Relaxed structures: NaLi3Sr2S4

In NaLi3Sr2S4, a fraction x of the Li atoms was replaced by Ag. Every composition used one cell of 10 atoms with 3 of these sites, and the atoms and the lattice relaxed.

NaLi3Sr2S4 (Cm), relaxed in BEEF-vdW (VASP):
{"group": "Cm", "cell": {"a": 15.823, "b": 4.251, "c": 7.387, "beta": 117.71}, "sites": [["Li", "2a", 0.1882, 0.5, 0.3514], ["Li", "2a", 0.3085, 0, 0.6289], ["Li", "2a", 0.3112, 0.5, 0.155], ["Na", "2a", 0.1905, 0, 0.8571], ["S", "2a", 0.1254, 0.5, 0.973], ["S", "2a", 0.1301, 0, 0.4503], ["S", "2a", 0.369, 0.5, 0.5341], ["S", "2a", 0.3778, 0, 0.0504], ["Sr", "2a", 0.0011, 0.5, 0.4999], ["Sr", "2a", 0.498, 0.5, 0.9999]]}

NaLi2AgSr2S4 (Cm), relaxed in PBEsol (our DFT code):
{"group": "Cm", "cell": {"a": 15.639, "b": 4.223, "c": 7.312, "beta": 117.63}, "sites": [["Ag", "2a", 0.1875, 0.5, 0.3522], ["Li", "2a", 0.3094, 0, 0.6291], ["Li", "2a", 0.3126, 0.5, 0.1568], ["Na", "2a", 0.1913, 0, 0.8588], ["S", "2a", 0.121, 0.5, 0.9595], ["S", "2a", 0.1251, 0, 0.4525], ["S", "2a", 0.3742, 0.5, 0.54], ["S", "2a", 0.3788, 0, 0.05], ["Sr", "2a", 0.0004, 0.5, 0.4972], ["Sr", "2a", 0.4997, 0.5, 0.0039]]}

NaLi2AgSr2S4 (Cm), relaxed in BEEF-vdW (VASP):
{"group": "Cm", "cell": {"a": 15.978, "b": 4.307, "c": 7.46, "beta": 117.58}, "sites": [["Ag", "2a", 0.1893, 0.5, 0.3518], ["Li", "2a", 0.3083, 0, 0.6293], ["Li", "2a", 0.3122, 0.5, 0.1562], ["Na", "2a", 0.191, 0, 0.8591], ["S", "2a", 0.1215, 0.5, 0.9561], ["S", "2a", 0.1247, 0, 0.4562], ["S", "2a", 0.3757, 0.5, 0.5418], ["S", "2a", 0.3774, 0, 0.0486], ["Sr", "2a", 0.0001, 0, 0.0046], ["Sr", "2a", 0.4998, 0, 0.4964]]}

NaLiAg2Sr2S4 (Cm), relaxed in PBEsol (our DFT code):
{"group": "Cm", "cell": {"a": 15.583, "b": 4.245, "c": 7.359, "beta": 118.16}, "sites": [["Ag", "2a", 0.3131, 0, 0.6406], ["Ag", "2a", 0.3148, 0.5, 0.1532], ["Li", "2a", 0.1892, 0.5, 0.3532], ["Na", "2a", 0.1874, 0, 0.8541], ["S", "2a", 0.1218, 0.5, 0.9692], ["S", "2a", 0.1246, 0, 0.4458], ["S", "2a", 0.3748, 0.5, 0.5415], ["S", "2a", 0.3791, 0, 0.0471], ["Sr", "2a", 0.4966, 0.5, 0.9982], ["Sr", "2a", 0.4985, 0, 0.4971]]}

NaLiAg2Sr2S4 (Cm), relaxed in BEEF-vdW (VASP):
{"group": "Cm", "cell": {"a": 16.028, "b": 4.352, "c": 7.536, "beta": 118.03}, "sites": [["Ag", "2a", 0.31, 0, 0.9847], ["Ag", "2a", 0.3128, 0.5, 0.4738], ["Li", "2a", 0.1885, 0.5, 0.0261], ["Na", "2a", 0.19, 0, 0.5221], ["S", "2a", 0.1206, 0.5, 0.2735], ["S", "2a", 0.1231, 0, 0.8005], ["S", "2a", 0.3766, 0.5, 0.2098], ["S", "2a", 0.3817, 0, 0.7135], ["Sr", "2a", 0.4974, 0.5, 0.9957], ["Sr", "2a", 0.4992, 0, 0.5004]]}

NaLiAg2Sr2S4 (Cm), relaxed in optB88-vdW (CP2K):
{"group": "Cm", "cell": {"a": 15.896, "b": 4.338, "c": 7.489, "beta": 117.96}, "sites": [["Ag", "2a", 0.311, 0, 0.9852], ["Ag", "2a", 0.3145, 0.5, 0.4786], ["Li", "2a", 0.1895, 0.5, 0.0267], ["Na", "2a", 0.1892, 0, 0.5158], ["S", "2a", 0.1193, 0.5, 0.2725], ["S", "2a", 0.1223, 0, 0.7984], ["S", "2a", 0.377, 0.5, 0.2116], ["S", "2a", 0.3816, 0, 0.715], ["Sr", "2a", 0.4966, 0.5, 0.9954], ["Sr", "2a", 0.4991, 0, 0.5007]]}

NaAg3Sr2S4 (Cm), relaxed in PBEsol (our DFT code):
{"group": "Cm", "cell": {"a": 15.681, "b": 4.262, "c": 7.371, "beta": 117.84}, "sites": [["Ag", "2a", 0.1845, 0, 0.8436], ["Ag", "2a", 0.1863, 0.5, 0.3613], ["Ag", "2a", 0.3129, 0, 0.648], ["Na", "2a", 0.3117, 0.5, 0.1439], ["S", "2a", 0.1194, 0, 0.4518], ["S", "2a", 0.1222, 0.5, 0.9549], ["S", "2a", 0.3786, 0.5, 0.5511], ["S", "2a", 0.3812, 0, 0.0421], ["Sr", "2a", 0.0015, 0, 0.9973], ["Sr", "2a", 0.0017, 0.5, 0.506]]}

NaAg3Sr2S4 (Cm), relaxed in BEEF-vdW (VASP):
{"group": "Cm", "cell": {"a": 16.174, "b": 4.384, "c": 7.582, "beta": 117.82}, "sites": [["Ag", "2a", 0.1876, 0.5, 0.3501], ["Ag", "2a", 0.3102, 0, 0.6331], ["Ag", "2a", 0.3141, 0.5, 0.1551], ["Na", "2a", 0.1904, 0, 0.8596], ["S", "2a", 0.1172, 0.5, 0.9527], ["S", "2a", 0.1186, 0, 0.4511], ["S", "2a", 0.3803, 0, 0.0476], ["S", "2a", 0.3838, 0.5, 0.5522], ["Sr", "2a", 0.4983, 0, 0.4948], ["Sr", "2a", 0.4995, 0.5, 0.0039]]}
